Relaxed structures from a DFT study of interstitial H near the interface of HfO2/SiO2 on Si0.75Ge0.25(001) strained to Si

They can include metastable forms and reference structures, such as a clean host or a free molecule. Learned potentials proposed many of the starting structures, and made any amorphous part.

A periodic cell (Ge22H5Hf33O130Si100, net moment 1 μB), relaxed in HSE06:
290
Lattice="10.8885 0 0 0 10.8885 0 1.0626 -0.3853 38.1647" pbc="T T T"
O 2.844 2.765 0.118
Si 4.048 3.86 0.249
O 8.315 8.14 0.167
Si 9.479 9.272 0.226
Si 2.001 7.07 0.311
Si 4.069 9.399 0.306
Si 1.598 1.747 0.354
Si 7.206 6.989 0.427
Si 7.498 1.805 0.517
Si 9.133 3.57 0.52
Si 0.247 8.142 1.524
Ge 2.828 0.062 1.574
Si 5.675 2.778 1.638
Si 8.515 0.053 1.656
Si 3.07 5.513 1.653
Ge 5.585 8.186 1.654
Ge 0.064 2.756 1.786
Ge 8.3 5.394 1.761
Si 4.296 1.38 2.965
Ge 1.556 4.22 3.011
Si 9.811 6.795 2.982
Si 1.517 9.525 2.995
Ge 7.019 9.621 2.99
Si 4.332 6.808 3.13
Si 9.764 1.294 3.196
Si 6.911 4.095 3.16
Si 5.613 0.047 4.395
Ge 2.929 2.745 4.373
Si 8.345 2.717 4.443
Si 2.911 8.205 4.388
Ge 8.402 8.165 4.364
Si 0.257 -0.041 4.49
Si 0.202 5.512 4.453
Si 5.647 5.479 4.534
Si 1.586 1.375 5.819
Si 6.976 1.373 5.77
Si 4.255 4.113 5.802
Si 9.734 4.1 5.793
Si 7.039 6.837 5.839
Si 1.566 6.859 5.771
Si 9.74 9.525 5.791
Si 4.285 9.554 5.786
Ge 8.356 0.009 7.153
Si 2.967 0.053 7.177
Si 0.207 2.739 7.173
Ge 5.611 2.726 7.157
Ge 2.905 5.489 7.179
Si 8.41 5.48 7.18
Si 5.656 8.201 7.181
Ge 11.067 8.152 7.185
Si 9.736 1.377 8.541
Si 4.292 1.381 8.599
Si 1.538 4.112 8.562
Ge 7 4.13 8.551
Si 4.318 6.827 8.562
Si 9.718 6.803 8.612
Si 7.007 9.54 8.578
Ge 1.569 9.577 8.55
Si 5.691 0.039 9.941
Si 11.035 0.006 9.921
Si 2.949 2.807 9.911
Ge 8.356 2.709 9.961
Si 5.637 5.476 9.958
Si 11.088 5.453 9.96
Ge 2.96 8.186 9.965
Si 8.357 8.185 9.959
Si 1.555 1.403 11.132
Si 9.703 4.115 11.3
Si 1.551 6.817 11.331
Si 6.981 6.833 11.312
Si 4.377 9.57 11.292
Si 7.001 1.351 11.407
Si 4.313 4.128 11.369
Si 9.694 9.545 11.361
Ge 2.964 0.12 12.506
Ge 11.062 2.659 12.549
Ge 8.36 5.494 12.717
Si 2.979 5.557 12.692
Si 11.09 8.184 12.697
Si 8.334 -0.02 12.793
Si 5.657 2.73 12.777
Ge 5.677 8.205 12.761
Ge 1.58 4.084 13.864
Si 1.643 9.611 13.867
Si 4.282 1.337 14.087
Si 9.779 1.301 14.053
Si 9.745 6.858 14.116
Si 6.98 4.164 14.184
Si 4.188 6.959 14.182
Ge 7.033 9.543 14.348
Si 2.632 2.51 15.228
Si 10.944 5.204 15.227
Si 0.547 0.179 15.286
Si 8.75 2.949 15.316
Si 3.241 8.803 15.346
Si 5.776 5.816 15.432
Si 5.05 10.426 15.401
Si 8.225 7.852 15.635
O 1.557 1.387 15.723
H 7.538 4.345 15.706
O 9.893 4.041 15.77
O 6.984 6.829 15.865
H 0.814 5.801 16.345
O 8.169 2.178 16.635
O 3.043 3.306 16.578
O 11.185 10.255 16.693
H 5.293 -0.033 16.808
O 2.466 8.663 16.818
O 5.121 5.392 16.862
O 8.869 8.067 17.135
Si 1.265 9.373 17.669
O 6.448 3.507 18.047
Si 7.851 2.703 18.136
Si 2.578 3.385 18.122
O 1.06 3.986 18.241
O 10.035 5.917 18.158
Si 5.311 4.633 18.264
Si 9.779 7.502 18.361
O 11.206 8.261 18.36
O 9.207 3.48 18.612
O 2.657 1.909 18.747
O 3.82 4.216 18.781
Si 10.487 4.49 18.799
O 1.946 10.271 18.83
O 7.478 1.484 19.105
O 5.954 5.546 19.439
Si 2.045 0.758 19.679
O 9.018 7.743 19.798
O 11.43 1.262 20.051
O 6.654 10.074 20.134
Si 7.521 0.546 20.406
O 10.688 4.712 20.373
O 9.11 0.249 20.625
O 2.908 0.579 21.026
Si 6.369 5.18 20.962
Si 10.376 1.025 21.224
O 7.806 4.527 21.26
Si 9.188 7.982 21.394
Hf 5.985 8.792 21.455
O 5.258 4.163 21.596
O 6.36 6.654 21.659
O 7.046 1.216 21.788
O 3.231 5.763 21.836
O 10.342 8.943 21.791
Hf 9.697 4.457 21.994
O 4.142 8.229 22.048
O 10.021 2.408 22.067
O 9.305 6.568 22.238
O 7.836 8.55 22.203
O 2.836 3.151 22.335
O 1.546 7.711 22.318
Si 3.87 4.373 22.359
O 11.037 0.278 22.502
Si 3.005 7.193 22.539
O 5.409 10.253 22.738
Hf 3.119 1.039 22.936
O 11.263 4.804 23.315
Hf 0.69 9.238 23.3
O 2.587 9.962 23.448
Hf 7.561 6.629 23.488
Hf 6.565 0.849 23.681
O 4.875 1.932 23.735
O 1.573 1.823 23.888
O 3.826 4.602 24.014
O 6.455 5.006 23.993
Hf 10.425 1.544 24.119
O 8.84 4.862 24.113
O 8.393 1.98 24.166
O 3.336 7.213 24.211
O 5.867 7.604 24.211
Hf 1.83 3.832 24.343
Hf 4.434 9.194 24.291
O 11.448 7.829 24.828
Hf 10.41 6.033 24.893
O 8.711 7.435 24.946
O 10.631 10.613 24.903
O 6.209 10.156 25.056
O 3.7 0.33 25.237
Hf 7.484 3.605 25.182
Hf 5.028 5.916 25.158
O 10.992 3.063 25.427
O 1.361 5.485 25.621
O 6.56 1.677 25.687
Hf 4.523 2.185 25.871
O 2.701 3.008 26.058
O 5.57 4.006 26.1
Hf 2.143 7.315 26.177
O 3.697 8.773 26.191
O 6.684 6.267 26.497
O 3.74 6.024 26.676
O 8.6 9.764 26.685
O 9.775 5.996 26.771
Hf 6.817 -0.246 26.916
Hf 8.29 7.577 26.947
O 1.449 0.771 27.028
O 1.271 9.119 27.041
Hf 10.518 10.425 26.957
O 7.973 3.751 27.077
Hf 3.011 10.468 27.079
O 9.92 1.453 27.211
Hf 0.928 2.709 27.327
O 4.682 0.898 27.514
O 6.495 8.824 27.728
Hf 6.5 4.916 28.065
O 1.93 6.897 28.234
O 9.965 7.931 28.186
O 7.25 1.138 28.345
O 10.375 3.911 28.367
Hf 8.863 2.495 28.547
O 2.232 3.782 28.488
O 4.899 3.68 28.641
Hf 3.368 5.466 28.661
O 8.016 6.171 28.712
Hf 9.948 5.856 28.912
O 5.207 6.397 29.013
O 2.764 9.712 29.042
O 10.613 10.325 29.037
Hf 0.822 8.507 29.144
Hf 5.586 1.878 29.369
O 0.913 1.866 29.529
O 7.289 3.462 29.577
Hf 5.761 8.334 29.559
O 5.396 10.483 29.817
O 3.722 1.505 30.066
O 11.055 6.934 30.279
O 9.257 1.864 30.434
Hf 2.349 2.968 30.371
O 2.885 5.102 30.544
O 7.372 8.216 30.544
Hf 3.6 10.363 30.691
Hf 10.884 0.481 30.75
O 9.537 4.639 30.926
O 4.408 8.481 31.065
O 0.895 9.353 31.052
O 5.849 2.489 31.413
Hf 7.922 3.234 31.567
O 1.94 0.84 31.771
O 1.06 3.681 31.834
Si 10.579 4.487 32.139
Si 7.71 8.405 32.109
O 3.507 3.384 32.229
O 7.07 4.916 32.257
Hf 11.157 7.859 32.311
O 9.876 0.093 32.446
O 2.395 7.208 32.429
O 9.168 7.843 32.366
O 7.463 9.948 32.494
Hf 2.513 5.182 32.627
Si 4.825 2.594 32.682
O 7.812 1.702 32.804
O 11.238 5.805 32.782
O 6.506 7.585 32.925
O 3.209 9.835 32.869
O 4.245 1.115 33.048
Si 8.409 0.244 33.097
O 4.731 5.949 33.114
Hf 4.054 7.948 33.131
Si 2.738 0.469 33.16
O 9.774 3.578 33.249
Si 6.379 5.937 33.263
O 5.424 3.303 34.022
O 11.183 8.705 34.106
O 1.917 0.779 34.476
O 2.44 5.197 34.588
O 8.264 0.06 34.72
O 7.187 5.84 34.676
Si 9.984 3.423 34.908
O 3.419 7.605 34.987
O 11.509 2.875 35.253
O 8.797 2.489 35.439
O 9.627 4.897 35.45
O 9.263 7.452 35.422
O 3.485 2.521 35.508
Si 5.109 2.779 35.549
Si 10.757 8.126 35.54
Si 1.954 1.945 35.611
Si 8.486 6.05 35.639
Si 2.444 6.444 35.61
Si 7.806 1.23 35.731
O 6.196 1.556 35.675
O 11.828 6.973 35.895
O 5.441 3.764 36.807
O 10.812 9.193 36.794
O 1.867 1.248 37.068
O 2.849 5.874 37.081
O 7.868 5.984 37.137
O 8.114 0.773 37.239
H 5.784 9.589 37.266
H 10.686 3.618 37.364
O 4.012 7.924 37.998

A periodic cell (Ge22H5Hf33O130Si100, charge -1), relaxed in HSE06:
290
Lattice="10.8885 0 0 0 10.8885 0 1.0626 -0.3853 38.1647" pbc="T T T"
O 2.843 2.758 0.089
O 8.313 8.132 0.136
Si 4.045 3.853 0.242
Si 9.476 9.265 0.218
Si 1.599 1.74 0.347
Si 2 7.062 0.307
Si 4.066 9.387 0.292
Si 7.205 6.983 0.418
Si 7.495 1.796 0.513
Si 9.13 3.559 0.508
Si 0.244 8.135 1.511
Si 8.512 0.044 1.648
Ge 2.827 0.051 1.558
Si 5.671 2.77 1.626
Si 3.067 5.504 1.645
Ge 5.583 8.179 1.642
Ge 8.3 5.386 1.745
Ge 0.064 2.749 1.775
Si 4.292 1.372 2.95
Ge 1.553 4.212 3.004
Si 9.81 6.786 2.966
Si 1.514 9.518 2.981
Ge 7.016 9.611 2.981
Si 6.91 4.089 3.144
Si 4.332 6.8 3.12
Si 9.762 1.287 3.184
Ge 8.404 8.154 4.349
Si 5.608 0.041 4.379
Ge 2.927 2.734 4.361
Si 8.341 2.711 4.428
Si 0.196 5.506 4.44
Si 2.907 8.197 4.373
Si 5.647 5.469 4.522
Si 0.254 10.838 4.477
Si 1.584 1.364 5.805
Si 6.969 1.369 5.753
Si 4.253 4.103 5.787
Si 9.727 4.094 5.78
Si 7.044 6.826 5.823
Si 1.559 6.855 5.756
Si 4.28 9.547 5.768
Si 9.736 9.516 5.778
Ge 8.347 0.003 7.131
Ge 5.606 2.717 7.147
Si 2.962 0.041 7.165
Si 0.202 2.729 7.152
Ge 2.898 5.481 7.157
Si 8.406 5.47 7.175
Ge 11.064 8.146 7.175
Si 5.66 8.195 7.151
Si 9.726 1.372 8.515
Si 1.53 4.103 8.537
Ge 6.991 4.119 8.545
Si 4.321 6.825 8.522
Ge 1.564 9.572 8.543
Si 4.285 1.369 8.589
Si 9.717 6.798 8.605
Si 6.999 9.535 8.556
Si 5.684 0.022 9.933
Si 11.013 0.003 9.9
Ge 8.357 2.698 9.949
Si 2.934 2.796 9.89
Si 11.095 5.441 9.944
Si 5.62 5.481 9.932
Ge 2.972 8.174 9.934
Si 8.349 8.19 9.938
Si 1.531 1.398 11.11
Si 4.298 4.119 11.338
Si 9.687 4.124 11.283
Si 1.579 6.806 11.297
Si 6.985 6.82 11.275
Si 4.368 9.555 11.289
Si 7.005 1.324 11.395
Si 9.709 9.522 11.35
Ge 2.918 0.095 12.482
Ge 11.048 2.67 12.535
Si 5.65 2.736 12.72
Si 2.966 5.531 12.695
Ge 8.386 5.547 12.698
Si 11.063 8.097 12.656
Ge 5.682 8.178 12.747
Si 8.345 -0.046 12.802
Si 1.584 9.572 13.826
Ge 1.466 4.161 13.893
Si 4.208 1.396 14.011
Si 9.746 1.34 14.06
Si 6.971 4.134 14.082
Si 9.549 7.099 14.134
Si 4.22 6.918 14.186
Ge 6.974 9.553 14.345
Si 10.765 5.378 15.141
Si 2.566 2.558 15.185
Si 0.524 0.176 15.268
Si 8.677 3.025 15.273
Si 3.221 8.801 15.303
Si 4.961 10.494 15.323
Si 5.827 5.729 15.429
O 1.549 1.381 15.689
O 9.747 4.183 15.736
O 7.078 6.661 15.902
H 0.695 5.886 16.271
Si 7.566 8.176 16.257
O 8.143 2.258 16.626
O 3.039 3.296 16.559
H 5.187 0.038 16.733
O 11.192 10.272 16.7
O 5.12 5.315 16.85
O 2.462 8.66 16.793
O 8.881 8.095 17.234
H 6.532 8.713 17.2
Si 1.274 9.372 17.648
Si 7.873 2.711 18.144
Si 2.583 3.378 18.095
O 6.461 3.5 18.157
O 1.069 3.982 18.238
O 10.055 5.926 18.213
Si 5.305 4.618 18.275
Si 9.81 7.51 18.403
O 11.231 8.272 18.391
O 9.229 3.477 18.639
O 2.663 1.905 18.73
O 3.814 4.201 18.789
Si 10.508 4.489 18.801
O 1.967 10.259 18.822
O 7.551 1.452 19.09
O 5.923 5.57 19.447
Si 2.058 0.75 19.651
O 9.062 7.729 19.862
O 11.443 1.253 20.041
O 6.691 10.064 20.147
Si 7.553 0.54 20.403
O 10.718 4.688 20.389
O 9.132 0.229 20.676
O 2.922 0.582 21.007
Si 6.369 5.178 20.952
Si 10.41 1.017 21.227
O 7.814 4.538 21.258
Si 9.201 7.972 21.445
Hf 6.004 8.773 21.439
O 5.266 4.156 21.598
O 6.362 6.641 21.675
O 7.052 1.226 21.774
O 3.236 5.762 21.841
O 10.322 8.957 21.878
Hf 9.707 4.447 21.983
O 10.04 2.396 22.078
O 4.161 8.223 22.072
O 7.832 8.523 22.233
O 2.834 3.152 22.327
O 9.332 6.557 22.288
O 1.559 7.72 22.322
Si 3.874 4.368 22.352
O 11.108 0.288 22.5
Si 3.014 7.19 22.545
O 5.444 10.23 22.732
Hf 3.114 1.04 22.906
O 11.267 4.792 23.322
Hf 0.717 9.245 23.324
Hf 7.56 6.606 23.497
O 2.621 9.966 23.451
Hf 6.575 0.841 23.661
O 4.872 1.908 23.722
O 1.595 1.825 23.906
O 3.834 4.588 24.011
O 6.456 4.981 24.002
Hf 10.442 1.545 24.113
O 8.842 4.845 24.131
O 8.406 1.965 24.168
O 3.339 7.2 24.218
O 5.872 7.58 24.236
Hf 1.84 3.831 24.346
Hf 4.455 9.183 24.287
O 11.459 7.827 24.84
Hf 10.413 6.031 24.885
O 10.647 10.613 24.903
O 8.712 7.425 24.954
O 6.223 10.146 25.05
Hf 7.493 3.589 25.186
Hf 5.031 5.897 25.165
O 3.715 0.317 25.261
O 11 3.053 25.432
O 1.364 5.48 25.622
O 6.562 1.666 25.677
Hf 4.525 2.169 25.861
O 2.71 3.006 26.066
O 5.577 3.991 26.114
Hf 2.152 7.307 26.18
O 3.705 8.761 26.192
O 6.69 6.255 26.504
O 3.744 6.009 26.68
O 8.612 9.755 26.683
O 9.784 5.99 26.769
Hf 6.832 -0.251 26.906
Hf 8.297 7.565 26.947
O 1.46 0.761 27.033
O 1.282 9.112 27.046
Hf 10.53 10.418 26.957
O 7.98 3.739 27.082
Hf 3.024 10.457 27.083
O 9.93 1.443 27.214
Hf 0.938 2.699 27.326
O 4.691 0.902 27.522
O 6.499 8.824 27.725
Hf 6.507 4.905 28.067
O 1.939 6.89 28.238
O 9.973 7.922 28.188
O 7.259 1.13 28.34
O 10.384 3.902 28.366
Hf 8.872 2.486 28.547
O 2.236 3.776 28.491
O 4.902 3.682 28.656
Hf 3.378 5.457 28.665
O 8.025 6.158 28.714
Hf 9.957 5.846 28.908
O 5.214 6.394 29.014
O 10.62 10.316 29.036
Hf 0.829 8.497 29.145
O 2.774 9.701 29.05
Hf 5.592 1.87 29.364
O 0.918 1.856 29.529
O 7.295 3.448 29.576
Hf 5.765 8.33 29.554
O 5.405 10.48 29.822
O 3.727 1.498 30.064
O 11.062 6.921 30.277
O 9.264 1.855 30.435
Hf 2.354 2.959 30.369
O 2.889 5.094 30.546
O 7.377 8.207 30.535
Hf 10.89 0.471 30.75
Hf 3.611 10.359 30.695
O 9.541 4.631 30.918
O 4.416 8.475 31.065
O 0.893 9.342 31.052
O 5.851 2.481 31.41
Hf 7.926 3.224 31.566
O 1.944 0.828 31.767
O 1.061 3.668 31.831
Si 10.58 4.476 32.133
Si 7.713 8.393 32.102
O 3.507 3.372 32.228
O 7.071 4.908 32.245
Hf 11.159 7.847 32.31
O 9.878 0.084 32.444
O 2.397 7.197 32.424
O 9.17 7.828 32.357
O 7.468 9.935 32.486
Hf 2.513 5.171 32.626
Si 4.827 2.583 32.678
O 7.811 1.688 32.795
O 11.239 5.793 32.779
O 6.508 7.574 32.915
O 3.211 9.824 32.867
O 4.248 1.101 33.036
Si 8.41 0.232 33.094
O 4.733 5.938 33.106
Hf 4.055 7.936 33.129
Si 2.74 0.457 33.157
O 9.768 3.567 33.239
Si 6.38 5.925 33.255
O 5.427 3.293 34.014
O 11.182 8.701 34.097
O 1.916 0.768 34.469
O 2.444 5.188 34.583
O 8.26 0.048 34.713
O 7.189 5.829 34.664
Si 9.981 3.413 34.901
O 3.419 7.594 34.98
O 11.508 2.865 35.233
O 8.791 2.478 35.422
O 9.626 4.889 35.435
O 9.263 7.443 35.403
O 3.483 2.513 35.486
Si 5.108 2.771 35.545
Si 10.755 8.12 35.534
Si 1.953 1.937 35.603
Si 8.486 6.043 35.631
Si 2.443 6.435 35.609
Si 7.803 1.219 35.727
O 6.192 1.545 35.663
O 11.825 6.963 35.876
O 5.44 3.76 36.794
O 10.813 9.188 36.781
O 1.865 1.24 37.056
O 2.843 5.863 37.074
O 7.865 5.977 37.123
O 8.114 0.763 37.229
H 5.778 9.574 37.247
H 10.675 3.595 37.344
O 4.012 7.91 37.977

A periodic cell (Ge22H5Hf33O130Si100, charge -1), relaxed in HSE06:
290
Lattice="10.8885 0 0 0 10.8885 0 1.0626 -0.3853 38.1647" pbc="T T T"
O 2.819 2.787 0.081
O 8.287 8.163 0.124
Si 4.024 3.88 0.234
Si 9.454 9.291 0.207
Si 1.578 1.767 0.341
Si 1.974 7.089 0.302
Si 4.035 9.417 0.275
Si 7.183 7.01 0.406
Si 7.474 1.827 0.505
Si 9.105 3.591 0.495
Si 0.217 8.163 1.504
Ge 2.803 0.08 1.551
Si 8.49 0.074 1.633
Si 5.648 2.799 1.618
Si 3.046 5.534 1.634
Ge 5.555 8.209 1.62
Ge 8.276 5.417 1.737
Ge 10.926 2.78 1.759
Si 4.264 1.404 2.941
Ge 1.525 4.245 2.985
Si 9.779 6.82 2.96
Si 1.486 9.55 2.971
Ge 6.984 9.647 2.957
Si 6.882 4.122 3.135
Si 4.305 6.835 3.104
Si 9.735 1.319 3.169
Ge 2.896 2.769 4.345
Ge 8.365 8.195 4.33
Si 5.581 0.071 4.365
Si 8.313 2.741 4.414
Si 0.171 5.537 4.424
Si 2.88 8.229 4.359
Si 0.223 -0.015 4.464
Si 5.616 5.506 4.508
Si 6.94 1.399 5.738
Si 1.532 6.886 5.739
Si 1.549 1.405 5.788
Si 4.22 4.138 5.77
Si 9.7 4.128 5.76
Si 7 6.877 5.806
Si 4.249 9.582 5.753
Si 9.7 9.551 5.759
Ge 8.315 0.034 7.121
Si 2.926 0.079 7.138
Ge 5.574 2.751 7.124
Si 11.059 2.768 7.143
Ge 2.868 5.515 7.145
Si 8.374 5.519 7.129
Ge 11.028 8.178 7.148
Si 5.614 8.235 7.154
Si 9.694 1.407 8.503
Si 1.501 4.142 8.532
Ge 6.963 4.179 8.49
Si 4.27 6.858 8.529
Ge 1.526 9.607 8.507
Si 4.247 1.403 8.56
Si 9.675 6.831 8.572
Si 6.962 9.576 8.551
Si 10.988 0.027 9.877
Si 5.638 0.076 9.914
Si 2.908 2.827 9.874
Ge 8.312 2.762 9.895
Si 5.603 5.511 9.907
Si 11.043 5.484 9.924
Ge 2.905 8.219 9.93
Si 8.316 8.211 9.917
Si 1.503 1.425 11.09
Si 6.95 1.436 11.337
Si 9.663 4.14 11.259
Si 4.278 4.16 11.312
Si 1.476 6.864 11.303
Si 6.925 6.878 11.267
Si 4.333 9.58 11.261
Si 9.623 9.598 11.317
Ge 2.914 0.139 12.46
Ge 11.007 2.667 12.522
Si 2.931 5.584 12.618
Si 8.202 0.007 12.7
Ge 8.287 5.506 12.655
Si 11.004 8.233 12.68
Ge 5.676 8.275 12.744
Si 5.615 2.794 12.75
Ge 1.598 4.067 13.798
Si 1.605 9.628 13.839
Si 4.27 1.322 14.036
Si 9.684 1.281 13.982
Si 9.695 6.828 14.073
Si 4.162 6.943 14.102
Si 6.963 4.166 14.164
Ge 7.176 9.443 14.35
Si 10.934 5.158 15.133
Si 2.63 2.492 15.177
Si 0.493 0.2 15.255
Si 8.702 2.947 15.259
Si 3.249 8.814 15.281
Si 5.108 10.39 15.271
Si 5.736 5.833 15.413
O 1.493 1.427 15.674
O 9.923 3.962 15.685
O 6.715 7.099 15.807
Si 8.343 7.047 15.966
H 0.748 5.763 16.288
H 8.472 5.634 16.428
O 3.072 3.274 16.539
O 8.182 2.214 16.634
H 5.249 -0.052 16.692
O 11.191 10.287 16.691
O 2.47 8.684 16.768
O 5.147 5.363 16.866
O 8.874 7.907 17.267
Si 1.287 9.393 17.631
Si 7.918 2.705 18.14
Si 2.649 3.339 18.086
O 6.524 3.525 18.116
O 1.137 3.924 18.264
Si 5.356 4.625 18.265
O 10.221 5.901 18.306
O 11.247 8.3 18.387
Si 9.874 7.466 18.455
O 9.283 3.466 18.628
O 2.742 1.868 18.722
O 3.876 4.17 18.773
Si 10.589 4.428 18.846
O 1.981 10.26 18.818
O 7.568 1.475 19.115
O 5.958 5.562 19.455
Si 2.103 0.742 19.655
O 9.107 7.711 19.891
O 0.61 1.276 20.056
O 6.738 10.055 20.151
Si 7.598 0.533 20.407
O 10.778 4.588 20.438
O 9.184 0.229 20.654
O 2.963 0.562 21.011
Si 6.395 5.168 20.961
Si 10.455 1.013 21.23
O 7.84 4.527 21.265
Hf 6.032 8.768 21.441
Si 9.228 7.958 21.473
O 5.289 4.149 21.605
O 6.388 6.631 21.684
O 7.107 1.201 21.791
O 3.256 5.752 21.845
O 10.336 8.956 21.907
Hf 9.723 4.423 22.011
O 10.058 2.373 22.101
O 4.189 8.212 22.072
O 7.854 8.509 22.248
O 2.856 3.14 22.329
O 9.36 6.541 22.308
O 1.584 7.716 22.32
Si 3.894 4.357 22.355
O 11.157 0.281 22.499
Si 3.038 7.183 22.546
O 5.474 10.217 22.736
Hf 3.135 1.033 22.911
O 11.286 4.784 23.338
Hf 0.747 9.239 23.334
Hf 7.578 6.596 23.51
O 2.652 9.955 23.456
Hf 6.601 0.829 23.67
O 4.897 1.896 23.722
O 1.619 1.82 23.918
O 3.853 4.575 24.016
O 6.474 4.97 24.008
Hf 10.466 1.534 24.119
O 8.861 4.834 24.147
O 8.428 1.957 24.185
O 3.36 7.191 24.219
O 5.892 7.57 24.245
Hf 4.479 9.173 24.291
Hf 1.859 3.824 24.358
O 11.482 7.818 24.845
Hf 10.432 6.025 24.894
O 10.667 10.6 24.904
O 8.731 7.419 24.962
O 6.24 10.138 25.058
Hf 7.511 3.579 25.197
Hf 5.048 5.887 25.169
O 3.731 0.314 25.265
O 11.017 3.044 25.438
O 1.381 5.472 25.634
O 6.578 1.658 25.686
Hf 4.541 2.163 25.864
O 2.728 3.001 26.077
O 5.593 3.984 26.121
Hf 2.171 7.302 26.187
O 3.721 8.757 26.195
O 6.706 6.25 26.509
O 3.762 6.004 26.686
O 8.625 9.752 26.688
O 9.799 5.985 26.777
Hf 6.846 -0.254 26.914
O 1.471 0.756 27.034
Hf 8.311 7.562 26.953
O 1.296 9.108 27.049
Hf 10.543 10.413 26.962
O 7.995 3.736 27.091
Hf 3.037 10.455 27.084
O 9.94 1.437 27.218
Hf 0.95 2.694 27.334
O 4.703 0.9 27.527
O 6.51 8.821 27.729
Hf 6.52 4.903 28.074
O 1.957 6.89 28.243
O 9.987 7.921 28.19
O 7.27 1.127 28.349
O 10.397 3.897 28.371
O 2.246 3.774 28.496
Hf 8.885 2.482 28.553
O 4.912 3.684 28.662
Hf 3.393 5.452 28.67
O 8.037 6.158 28.718
Hf 9.969 5.842 28.913
O 5.227 6.393 29.02
O 10.631 10.314 29.039
Hf 0.843 8.495 29.148
O 2.785 9.701 29.052
Hf 5.6 1.869 29.368
O 0.925 1.853 29.529
O 7.305 3.445 29.579
Hf 5.77 8.331 29.556
O 5.413 10.483 29.826
O 3.734 1.5 30.066
O 11.075 6.92 30.279
O 9.275 1.856 30.441
Hf 2.358 2.958 30.374
O 2.895 5.094 30.55
O 7.383 8.211 30.534
Hf 3.618 10.362 30.697
Hf 10.896 0.469 30.753
O 9.545 4.637 30.913
O 4.42 8.476 31.066
O 0.901 9.343 31.054
O 5.853 2.485 31.411
Hf 7.93 3.226 31.568
O 1.949 0.831 31.766
O 1.061 3.671 31.831
Si 10.581 4.481 32.13
Si 7.716 8.393 32.101
O 3.505 3.371 32.23
O 7.07 4.912 32.239
Hf 11.162 7.849 32.31
O 9.88 0.084 32.446
O 2.397 7.201 32.424
O 9.172 7.824 32.355
O 7.471 9.934 32.489
Hf 2.514 5.174 32.627
Si 4.829 2.587 32.678
O 7.811 1.687 32.792
O 11.241 5.795 32.78
O 6.506 7.575 32.91
O 3.214 9.828 32.868
O 4.252 1.104 33.038
Si 8.412 0.232 33.094
O 4.73 5.94 33.103
Hf 4.056 7.94 33.128
Si 2.743 0.462 33.158
O 9.76 3.575 33.23
Si 6.377 5.927 33.248
O 5.425 3.305 34.011
O 11.178 8.713 34.091
O 1.913 0.775 34.465
O 2.439 5.196 34.584
O 8.255 0.056 34.715
O 7.184 5.832 34.658
Si 9.972 3.423 34.894
O 3.416 7.601 34.977
O 11.499 2.875 35.222
O 8.78 2.491 35.413
O 9.62 4.9 35.425
O 9.256 7.454 35.393
O 3.475 2.525 35.477
Si 5.099 2.784 35.54
Si 10.747 8.134 35.526
Si 1.944 1.948 35.595
Si 8.48 6.054 35.624
Si 2.435 6.446 35.606
Si 7.791 1.232 35.721
O 6.181 1.556 35.656
O 11.817 6.977 35.868
O 5.428 3.777 36.785
O 10.8 9.205 36.77
O 1.851 1.256 37.048
O 2.828 5.878 37.074
O 7.856 5.992 37.114
O 8.097 0.783 37.225
H 5.74 9.605 37.228
H 10.649 3.629 37.332
O 3.975 7.944 37.965
